Relaxed structures from a DFT study of the Si vacancy at the Si core of the Frank partial of vacancy type in SiC (P63mc)

They can include metastable forms and reference structures, such as a clean host or a free molecule. Learned potentials proposed many of the starting structures, and made any amorphous part.

The defect in the dipole's cell (C360Si359), relaxed in r2SCAN:
719
Lattice="15.9459 -19.0004 0.0069 16.0182 19.0004 0.1043 0 0 12.3107" pbc="T T T"
C 15.932 -9.076 0.032
Si 19.47 -8.44 0.046
C 14.195 -6.486 0.049
C 19.478 -6.553 0.066
Si 15.98 -5.932 0.065
Si 21.232 -5.875 0.069
C 16.029 -4.061 0.097
C 21.245 -4.014 0.085
C 10.71 -3.704 0.066
Si 17.792 -3.441 0.099
Si 12.549 -3.335 0.099
C 17.87 -1.567 0.134
Si 16.132 -0.938 0.147
Si 21.346 -0.933 0.137
C 8.989 2.863 0.119
C 19.51 3.416 0.135
Si 21.268 3.973 0.122
Si 16.035 4.055 0.142
C 26.59 5.338 0.11
C 10.687 5.602 0.114
Si 7.115 5.744 0.066
C 21.282 5.84 0.096
C 16.011 5.927 0.116
Si 12.456 6.372 0.115
Si 17.771 6.568 0.108
C 7.125 7.652 0.064
C 12.466 8.25 0.095
C 17.769 8.46 0.088
Si 10.658 8.679 0.086
Si 15.992 9.073 0.089
C 10.662 10.562 0.065
C 12.692 -1.51 0.178
Si 10.981 -0.87 0.23
C 28.27 -0.433 0.209
C 16.132 0.927 0.177
C 21.394 0.912 0.216
Si 14.394 1.549 0.198
Si 19.597 1.549 0.176
C 14.297 3.408 0.155
Si 10.733 3.744 0.151
C 11.045 0.918 0.289
Si 9.224 1.024 0.397
Si 6.357 0.232 1.227
C 25.374 0.44 1.319
C 8 -3.314 1.409
Si 4.461 -2.305 1.425
C 4.497 -0.357 1.353
Si 0.812 0.319 1.448
C 16.782 -16.756 1.482
C 18.614 -14.202 1.525
C 13.233 -14.029 1.516
Si 15.03 -13.487 1.524
Si 20.403 -13.52 1.55
C 15.041 -11.568 1.549
C 9.723 -11.067 1.536
Si 13.287 -10.814 1.545
C 7.943 -8.375 1.506
Si 11.514 -8.14 1.544
C 6.166 -5.67 1.48
Si 7.971 -5.219 1.465
C 2.633 -2.904 1.454
Si 24.24 -1.103 1.504
Si 27.271 0.53 1.501
C 6.348 2.285 1.482
Si 2.662 2.876 1.477
C 20.399 -11.59 1.574
Si 18.604 -11 1.563
C 18.596 -9.1 1.58
C 13.265 -8.923 1.56
C 23.925 -8.748 1.599
Si 16.827 -8.46 1.577
Si 22.117 -8.31 1.594
C 16.842 -6.57 1.6
C 22.119 -6.442 1.605
C 11.52 -6.259 1.559
Si 18.608 -5.941 1.608
Si 13.339 -5.83 1.591
Si 23.87 -5.721 1.601
C 18.645 -4.067 1.632
C 13.398 -3.981 1.633
C 23.854 -3.905 1.599
Si 15.181 -3.419 1.641
Si 20.393 -3.408 1.63
Si 9.818 -3.008 1.608
Si 25.501 -2.977 1.589
C 29.137 -2.977 1.597
C 30.942 -0.318 1.579
C 27.376 2.55 1.593
Si 29.194 3.031 1.599
Si 8.037 3.306 1.632
Si 23.876 3.825 1.602
C 8.027 5.216 1.618
C 23.929 5.667 1.606
C 18.644 5.927 1.647
Si 25.746 6.047 1.636
Si 9.775 6.095 1.645
Si 20.417 6.504 1.634
C 9.795 7.979 1.627
Si 7.98 8.372 1.605
C 15.122 8.419 1.631
C 20.418 8.388 1.619
Si 23.99 8.739 1.618
Si 13.327 8.937 1.63
Si 18.656 9.075 1.622
C 13.318 10.837 1.61
C 18.643 10.973 1.608
Si 11.509 11.298 1.6
Si 22.202 11.422 1.605
Si 16.86 11.627 1.607
C 11.496 13.218 1.586
C 16.846 13.549 1.59
Si 13.231 14.067 1.595
Si 18.642 14.171 1.582
Si 14.992 16.74 1.576
C 15.276 -1.555 1.684
C 20.48 -1.544 1.668
Si 13.55 -0.916 1.714
Si 18.729 -0.94 1.675
C 13.571 0.926 1.745
C 18.734 0.927 1.707
Si 16.98 1.561 1.704
C 11.68 3.32 1.701
C 16.904 3.436 1.68
C 22.1 3.358 1.679
Si 13.41 3.988 1.688
Si 18.65 4.051 1.671
C 13.371 5.838 1.657
Si 15.124 6.533 1.651
C 9.951 -1.178 1.798
Si 11.83 1.506 1.801
Si 22.219 1.512 1.843
C 8.766 -0.068 2.045
C 7.285 -0.558 2.613
Si 24.515 1.283 2.807
Si 7.183 -2.507 2.903
Si 3.573 0.304 2.929
C 14.046 -16.692 3.029
Si 15.875 -16.099 3.029
Si 8.847 -7.84 3.045
C 8.834 -5.943 3.022
Si 5.315 -4.945 3.012
C 5.349 -3.002 2.973
C 1.734 -0.328 2.974
C 3.585 2.236 3.008
Si 5.402 2.908 3.031
C 15.912 -14.173 3.058
Si 17.71 -13.558 3.069
Si 12.381 -13.29 3.06
C 17.715 -11.639 3.097
C 12.381 -11.376 3.078
Si 15.94 -10.97 3.092
Si 21.262 -10.888 3.122
Si 10.636 -10.554 3.074
C 15.934 -9.074 3.111
C 21.251 -9 3.128
C 10.601 -8.665 3.079
Si 14.177 -8.364 3.105
Si 19.472 -8.438 3.125
Si 24.799 -8.047 3.141
C 14.195 -6.486 3.128
C 19.481 -6.549 3.144
C 24.804 -6.177 3.139
Si 15.981 -5.931 3.143
Si 21.237 -5.868 3.145
Si 10.662 -5.567 3.097
Si 26.524 -5.269 3.135
C 10.71 -3.704 3.144
Si 22.998 -3.317 3.127
C 26.497 -3.335 3.129
Si 28.176 -2.349 3.115
C 23.17 -1.413 3.095
C 28.099 -0.273 3.084
Si 29.989 0.352 3.103
C 24.71 3.098 3.101
Si 26.554 3.338 3.142
C 5.38 4.87 3.082
Si 7.115 5.744 3.144
Si 23.069 6.341 3.148
C 7.125 7.652 3.142
C 10.664 10.56 3.143
C 21.304 10.85 3.145
C 15.977 10.974 3.149
Si 14.177 11.542 3.147
Si 19.539 11.586 3.143
C 14.155 13.477 3.135
C 19.531 13.506 3.124
Si 15.935 14.178 3.128
C 15.916 16.107 3.115
Si 17.737 16.747 3.098
C 16.03 -4.06 3.174
C 21.256 -3.999 3.159
Si 17.792 -3.44 3.175
Si 12.549 -3.334 3.176
C 17.869 -1.566 3.207
Si 16.131 -0.936 3.222
Si 21.366 -0.915 3.203
C 16.136 0.929 3.243
C 8.988 2.864 3.197
C 14.296 3.408 3.23
C 19.494 3.42 3.216
Si 10.733 3.744 3.228
Si 21.248 3.992 3.208
Si 16.033 4.054 3.215
C 26.599 5.262 3.159
C 10.687 5.602 3.191
C 16.01 5.927 3.191
C 21.274 5.853 3.178
Si 12.456 6.371 3.192
Si 17.77 6.569 3.182
C 12.467 8.248 3.172
C 23.072 8.214 3.154
C 17.768 8.46 3.164
Si 10.659 8.678 3.163
Si 21.319 8.961 3.156
Si 15.992 9.073 3.166
C 12.691 -1.51 3.255
Si 10.981 -0.869 3.307
C 21.296 0.917 3.331
Si 14.396 1.549 3.269
Si 19.554 1.551 3.267
C 11.045 0.919 3.365
Si 9.224 1.024 3.474
Si 6.358 0.232 4.305
C 4.499 -0.357 4.432
C 25.262 0.461 4.432
Si 7.971 -5.219 4.543
C 8 -3.314 4.487
C 2.635 -2.905 4.532
Si 4.462 -2.306 4.503
Si 0.797 0.32 4.522
C 16.781 -16.756 4.564
C 18.614 -14.203 4.605
C 13.229 -14.037 4.594
Si 15.028 -13.49 4.602
Si 20.403 -13.521 4.629
C 15.039 -11.571 4.626
C 9.727 -11.091 4.606
Si 18.605 -11 4.642
Si 13.283 -10.821 4.622
C 13.264 -8.928 4.637
C 7.945 -8.378 4.583
Si 11.515 -8.139 4.623
C 11.52 -6.259 4.637
C 6.167 -5.671 4.558
Si 24.23 -1.105 4.613
C 30.902 -0.312 4.645
Si 27.191 0.537 4.59
C 6.348 2.285 4.561
Si 2.662 2.876 4.557
Si 14.98 16.747 4.649
C 20.399 -11.591 4.653
C 18.596 -9.099 4.658
C 23.923 -8.753 4.677
Si 16.828 -8.459 4.656
Si 22.117 -8.31 4.671
C 16.843 -6.569 4.678
C 22.118 -6.441 4.681
Si 18.609 -5.94 4.685
Si 13.339 -5.829 4.669
Si 23.867 -5.715 4.674
C 18.646 -4.066 4.708
C 13.398 -3.981 4.711
C 23.845 -3.892 4.67
Si 15.181 -3.418 4.718
Si 20.396 -3.408 4.704
Si 9.818 -3.008 4.686
Si 25.5 -2.977 4.671
C 29.117 -2.943 4.661
C 20.49 -1.546 4.732
Si 18.728 -0.94 4.746
C 27.364 2.524 4.674
Si 29.188 3.025 4.679
Si 8.037 3.306 4.71
Si 23.877 3.801 4.658
Si 18.634 4.057 4.748
C 8.027 5.216 4.696
C 23.929 5.65 4.673
C 13.371 5.838 4.735
C 18.637 5.932 4.724
Si 25.752 6.01 4.698
Si 9.775 6.094 4.723
Si 15.125 6.533 4.728
Si 20.408 6.516 4.71
C 9.796 7.978 4.705
Si 7.98 8.37 4.683
C 15.123 8.418 4.709
C 20.414 8.396 4.696
Si 23.992 8.734 4.692
Si 13.328 8.935 4.707
Si 18.653 9.077 4.7
C 13.319 10.832 4.687
C 18.642 10.974 4.685
Si 11.511 11.294 4.68
Si 22.202 11.42 4.682
Si 16.86 11.627 4.684
C 11.498 13.211 4.669
C 16.847 13.548 4.668
Si 13.224 14.077 4.667
Si 18.643 14.171 4.66
C 15.274 -1.554 4.759
Si 13.549 -0.915 4.79
C 13.572 0.927 4.819
C 18.693 0.925 4.789
Si 16.957 1.561 4.784
C 11.68 3.32 4.778
C 16.892 3.437 4.758
C 22.089 3.363 4.75
Si 13.411 3.987 4.765
C 9.952 -1.178 4.876
Si 11.831 1.506 4.877
Si 22.162 1.517 4.922
C 8.767 -0.068 5.123
C 7.286 -0.558 5.691
Si 24.464 1.273 5.929
Si 7.183 -2.508 5.981
C 1.727 -0.329 6.046
Si 3.57 0.304 6.004
C 14.032 -16.697 6.111
Si 15.866 -16.103 6.11
C 15.907 -14.177 6.137
Si 17.707 -13.56 6.147
Si 12.375 -13.3 6.139
Si 10.635 -10.561 6.146
Si 8.847 -7.842 6.122
C 8.834 -5.944 6.1
Si 5.315 -4.946 6.09
C 5.35 -3.002 6.051
C 3.583 2.235 6.087
Si 5.401 2.907 6.109
C 17.713 -11.64 6.174
C 12.379 -11.383 6.156
Si 15.938 -10.973 6.17
Si 21.261 -10.889 6.2
C 15.933 -9.077 6.188
C 21.25 -9 6.205
C 10.6 -8.67 6.153
Si 14.176 -8.366 6.182
Si 19.471 -8.439 6.203
Si 24.799 -8.047 6.216
C 19.479 -6.551 6.221
C 14.194 -6.488 6.205
C 24.802 -6.177 6.21
Si 15.98 -5.932 6.22
Si 21.234 -5.872 6.222
Si 10.662 -5.567 6.175
Si 26.522 -5.272 6.215
C 21.25 -4.005 6.236
C 10.71 -3.704 6.222
Si 22.989 -3.323 6.206
C 26.491 -3.341 6.21
Si 28.162 -2.347 6.197
C 23.147 -1.421 6.18
C 28.047 -0.276 6.163
Si 29.961 0.35 6.183
C 24.689 3.092 6.181
Si 26.536 3.322 6.225
C 5.379 4.87 6.161
C 26.593 5.248 6.234
Si 7.115 5.744 6.223
C 21.267 5.865 6.247
Si 23.066 6.344 6.215
C 7.125 7.651 6.22
C 23.072 8.216 6.226
C 17.768 8.461 6.243
Si 10.659 8.677 6.242
Si 21.318 8.961 6.233
Si 15.991 9.073 6.244
C 10.664 10.559 6.222
C 21.303 10.85 6.223
C 15.976 10.974 6.226
Si 14.177 11.542 6.221
Si 19.539 11.586 6.221
C 14.154 13.477 6.203
C 19.532 13.505 6.202
Si 15.934 14.178 6.202
C 15.912 16.107 6.185
Si 17.734 16.746 6.172
C 16.028 -4.061 6.251
Si 17.79 -3.441 6.251
Si 12.549 -3.334 6.254
C 17.863 -1.567 6.278
C 12.693 -1.509 6.333
Si 16.126 -0.936 6.297
Si 21.347 -0.919 6.277
C 16.122 0.93 6.325
Si 14.388 1.55 6.349
Si 19.516 1.553 6.337
C 8.989 2.863 6.275
C 14.293 3.409 6.309
C 19.48 3.424 6.288
Si 10.734 3.743 6.306
Si 21.229 4.009 6.272
Si 16.03 4.055 6.296
C 10.688 5.602 6.269
C 16.009 5.928 6.271
Si 12.457 6.371 6.27
Si 17.768 6.57 6.262
C 12.467 8.248 6.25
Si 10.982 -0.869 6.385
C 11.047 0.919 6.443
C 21.243 0.913 6.396
Si 9.226 1.024 6.552
Si 6.357 0.232 7.382
C 4.497 -0.358 7.508
C 16.771 -16.759 7.644
C 6.167 -5.671 7.635
Si 7.971 -5.22 7.621
C 8 -3.314 7.564
C 2.633 -2.905 7.608
Si 4.46 -2.306 7.579
Si 0.795 0.317 7.594
C 25.225 0.45 7.59
C 6.348 2.285 7.638
Si 2.656 2.874 7.636
C 18.611 -14.204 7.683
C 13.22 -14.045 7.675
Si 15.019 -13.496 7.681
Si 20.401 -13.521 7.707
C 15.035 -11.575 7.703
C 20.398 -11.591 7.731
C 9.725 -11.084 7.68
Si 18.603 -11.002 7.72
Si 13.281 -10.824 7.7
C 18.595 -9.101 7.736
C 13.263 -8.93 7.713
Si 16.826 -8.462 7.733
C 7.944 -8.379 7.66
Si 22.116 -8.311 7.748
Si 11.513 -8.142 7.698
C 11.52 -6.26 7.714
Si 13.339 -5.83 7.746
Si 23.866 -5.722 7.748
C 23.843 -3.907 7.741
Si 25.49 -2.978 7.748
C 29.126 -2.973 7.722
Si 24.196 -1.122 7.71
C 30.909 -0.319 7.709
Si 27.159 0.53 7.723
Si 23.851 3.833 7.716
C 23.92 5.671 7.742
C 16.846 13.548 7.744
Si 13.227 14.068 7.737
Si 18.642 14.171 7.737
Si 14.98 16.74 7.72
C 23.924 -8.749 7.756
C 16.841 -6.572 7.756
C 22.116 -6.443 7.759
Si 18.606 -5.943 7.763
C 18.638 -4.07 7.785
C 13.398 -3.981 7.788
Si 15.181 -3.418 7.796
Si 20.385 -3.416 7.779
Si 9.819 -3.008 7.764
C 15.277 -1.553 7.839
C 20.458 -1.555 7.796
Si 18.71 -0.94 7.819
C 27.344 2.515 7.769
Si 29.168 3.013 7.765
Si 8.037 3.306 7.788
C 16.892 3.438 7.838
C 22.061 3.392 7.805
Si 13.41 3.988 7.845
Si 18.636 4.057 7.828
C 8.027 5.216 7.774
C 13.371 5.838 7.814
C 18.639 5.932 7.804
Si 25.745 6.019 7.77
Si 9.775 6.094 7.8
Si 15.125 6.533 7.808
Si 20.412 6.512 7.792
C 9.796 7.978 7.783
Si 7.98 8.371 7.761
C 15.123 8.419 7.787
C 20.417 8.393 7.777
Si 23.991 8.733 7.768
Si 13.328 8.937 7.785
Si 18.654 9.076 7.779
C 13.318 10.836 7.764
C 18.643 10.974 7.763
Si 11.509 11.297 7.761
Si 22.202 11.42 7.76
Si 16.859 11.628 7.761
C 11.494 13.216 7.751
Si 13.55 -0.915 7.87
C 13.572 0.927 7.902
C 18.677 0.926 7.869
Si 22.098 1.545 7.938
Si 16.947 1.562 7.865
C 11.68 3.32 7.857
C 9.952 -1.177 7.954
Si 11.831 1.506 7.957
C 8.767 -0.068 8.2
C 7.285 -0.558 8.768
Si 24.276 1.361 8.914
C 5.349 -3.002 9.128
Si 7.183 -2.508 9.058
C 28.185 -0.431 9.055
C 1.726 -0.33 9.121
Si 3.569 0.303 9.081
Si 15.847 -16.111 9.193
C 15.899 -14.183 9.215
Si 17.701 -13.564 9.225
Si 12.365 -13.302 9.219
C 12.378 -11.381 9.235
Si 15.935 -10.976 9.248
Si 10.634 -10.56 9.222
C 10.599 -8.669 9.23
Si 8.847 -7.842 9.199
C 8.833 -5.944 9.177
Si 5.314 -4.945 9.167
C 23.073 -1.484 9.221
C 3.583 2.235 9.163
Si 5.401 2.906 9.186
C 24.662 3.132 9.224
C 5.379 4.869 9.238
Si 17.733 16.746 9.249
C 17.71 -11.643 9.252
Si 21.261 -10.888 9.278
C 15.932 -9.078 9.266
C 21.251 -8.998 9.284
Si 14.176 -8.365 9.258
Si 19.469 -8.441 9.28
Si 24.797 -8.041 9.297
C 19.476 -6.555 9.299
C 14.194 -6.487 9.282
C 24.8 -6.168 9.292
Si 15.98 -5.932 9.297
Si 21.229 -5.876 9.3
Si 10.662 -5.567 9.252
Si 26.516 -5.258 9.298
C 16.028 -4.061 9.329
C 21.238 -4.016 9.313
C 10.71 -3.704 9.299
Si 17.791 -3.441 9.331
Si 12.549 -3.335 9.332
Si 22.971 -3.345 9.271
C 26.483 -3.318 9.292
Si 28.181 -2.374 9.259
Si 21.309 -0.933 9.33
Si 29.968 0.329 9.258
C 30.02 2.284 9.302
Si 26.5 3.34 9.31
C 26.578 5.272 9.303
C 10.687 5.602 9.347
Si 7.114 5.744 9.3
C 21.273 5.854 9.336
Si 23.07 6.341 9.299
Si 12.456 6.372 9.348
Si 17.77 6.569 9.342
C 7.124 7.652 9.298
C 12.466 8.25 9.328
C 23.074 8.214 9.307
C 17.769 8.461 9.322
Si 10.658 8.679 9.319
Si 21.319 8.961 9.313
Si 15.992 9.073 9.322
C 10.662 10.561 9.3
C 21.304 10.85 9.301
C 15.976 10.975 9.304
Si 14.177 11.543 9.3
Si 19.539 11.586 9.299
C 14.154 13.479 9.282
C 19.531 13.506 9.28
Si 15.934 14.178 9.279
C 15.912 16.106 9.262
C 17.868 -1.567 9.364
C 12.693 -1.509 9.411
Si 16.13 -0.936 9.38
C 16.129 0.929 9.413
C 21.233 0.905 9.444
Si 14.392 1.549 9.432
Si 19.515 1.55 9.411
C 8.989 2.863 9.353
C 14.295 3.408 9.389
C 19.489 3.422 9.37
Si 10.734 3.744 9.384
Si 21.245 3.994 9.356
Si 16.033 4.055 9.376
C 16.011 5.927 9.35
Si 10.982 -0.869 9.463
C 11.046 0.919 9.522
Si 9.225 1.024 9.63
Si 6.357 0.232 10.459
C 8 -3.314 10.642
C 4.497 -0.358 10.585
C 16.776 -16.76 10.716
C 7.943 -8.377 10.739
C 6.166 -5.671 10.713
Si 7.971 -5.219 10.698
C 2.633 -2.905 10.685
Si 4.46 -2.306 10.657
Si 0.799 0.316 10.671
C 24.016 0.766 10.691
C 6.348 2.285 10.715
Si 2.658 2.874 10.71
C 18.612 -14.205 10.759
C 13.208 -14.053 10.753
Si 15.011 -13.503 10.757
Si 20.401 -13.521 10.783
C 15.033 -11.577 10.781
C 20.397 -11.591 10.808
C 9.724 -11.077 10.76
Si 18.602 -11.002 10.796
Si 13.283 -10.817 10.774
C 18.594 -9.102 10.813
C 13.264 -8.925 10.79
C 23.924 -8.749 10.833
Si 16.826 -8.461 10.81
Si 22.12 -8.303 10.826
Si 11.513 -8.141 10.775
C 16.841 -6.571 10.833
C 22.124 -6.429 10.837
C 11.519 -6.26 10.791
Si 18.606 -5.943 10.841
Si 13.339 -5.83 10.823
Si 23.876 -5.689 10.829
C 23.858 -3.852 10.824
Si 9.818 -3.009 10.841
C 29.126 -2.964 10.811
Si 25.496 -2.87 10.822
Si 23.973 -1.067 10.79
C 30.916 -0.323 10.791
Si 23.879 3.816 10.807
C 23.926 5.66 10.833
Si 7.98 8.372 10.838
Si 23.991 8.736 10.848
C 13.319 10.836 10.842
C 18.643 10.974 10.841
Si 11.51 11.298 10.836
Si 22.202 11.421 10.838
Si 16.86 11.628 10.839
C 11.498 13.214 10.823
C 16.846 13.549 10.822
Si 13.227 14.072 10.82
Si 18.641 14.171 10.815
Si 14.984 16.739 10.801
C 18.642 -4.068 10.865
C 13.398 -3.981 10.866
Si 15.181 -3.419 10.874
Si 20.392 -3.414 10.862
C 15.277 -1.555 10.918
C 20.479 -1.549 10.893
Si 13.55 -0.916 10.948
Si 18.724 -0.942 10.908
Si 22.187 1.465 10.937
C 27.224 2.679 10.891
Si 29.098 2.97 10.852
Si 8.037 3.306 10.865
C 11.68 3.32 10.935
C 22.114 3.322 10.886
C 16.9 3.436 10.918
Si 13.411 3.988 10.923
Si 18.645 4.053 10.908
C 8.027 5.216 10.851
C 13.371 5.839 10.891
C 18.642 5.929 10.884
Si 25.747 6.031 10.851
Si 9.775 6.095 10.878
Si 15.125 6.534 10.885
Si 20.416 6.509 10.872
C 9.795 7.979 10.86
C 15.122 8.419 10.865
C 20.418 8.391 10.856
Si 13.328 8.937 10.863
Si 18.655 9.076 10.857
C 9.951 -1.178 11.032
C 13.571 0.926 10.981
C 18.709 0.924 10.96
Si 11.831 1.506 11.036
Si 16.967 1.56 10.951
C 8.766 -0.068 11.278
C 7.285 -0.558 11.845
Si 7.182 -2.508 12.136
Si 25.044 1.415 12.053
Si 5.314 -4.945 12.245
C 5.348 -3.002 12.206
C 1.729 -0.329 12.201
Si 3.571 0.304 12.159
C 3.585 2.235 12.24
C 14.027 -16.714 12.262
Si 15.861 -16.106 12.258
C 15.905 -14.179 12.29
Si 17.705 -13.561 12.301
Si 12.382 -13.274 12.295
C 17.712 -11.641 12.329
C 12.387 -11.364 12.312
Si 15.937 -10.973 12.323
Si 10.634 -10.556 12.304
C 10.6 -8.666 12.31
Si 14.176 -8.364 12.336
Si 8.846 -7.841 12.278
C 8.833 -5.943 12.255
Si 10.662 -5.567 12.33
Si 30.016 0.328 12.344
Si 5.402 2.907 12.263
C 5.38 4.87 12.315
C 15.914 16.106 12.343
Si 17.735 16.746 12.328
Si 21.262 -10.887 12.354
C 21.251 -8.997 12.359
Si 24.798 -8.04 12.37
C 24.801 -6.165 12.366
Si 26.52 -5.255 12.36
Si 22.982 -3.347 12.38
C 26.493 -3.311 12.351
Si 28.203 -2.375 12.365
C 23.096 -1.488 12.382
C 24.693 3.157 12.366
Si 26.554 3.458 12.399
Si 23.074 6.341 12.381
C 23.075 8.214 12.386
Si 21.321 8.961 12.39
C 21.304 10.85 12.379
C 15.977 10.975 12.382
Si 14.177 11.544 12.378
Si 19.539 11.586 12.376
C 14.154 13.479 12.363
C 19.531 13.506 12.357
Si 15.934 14.178 12.359
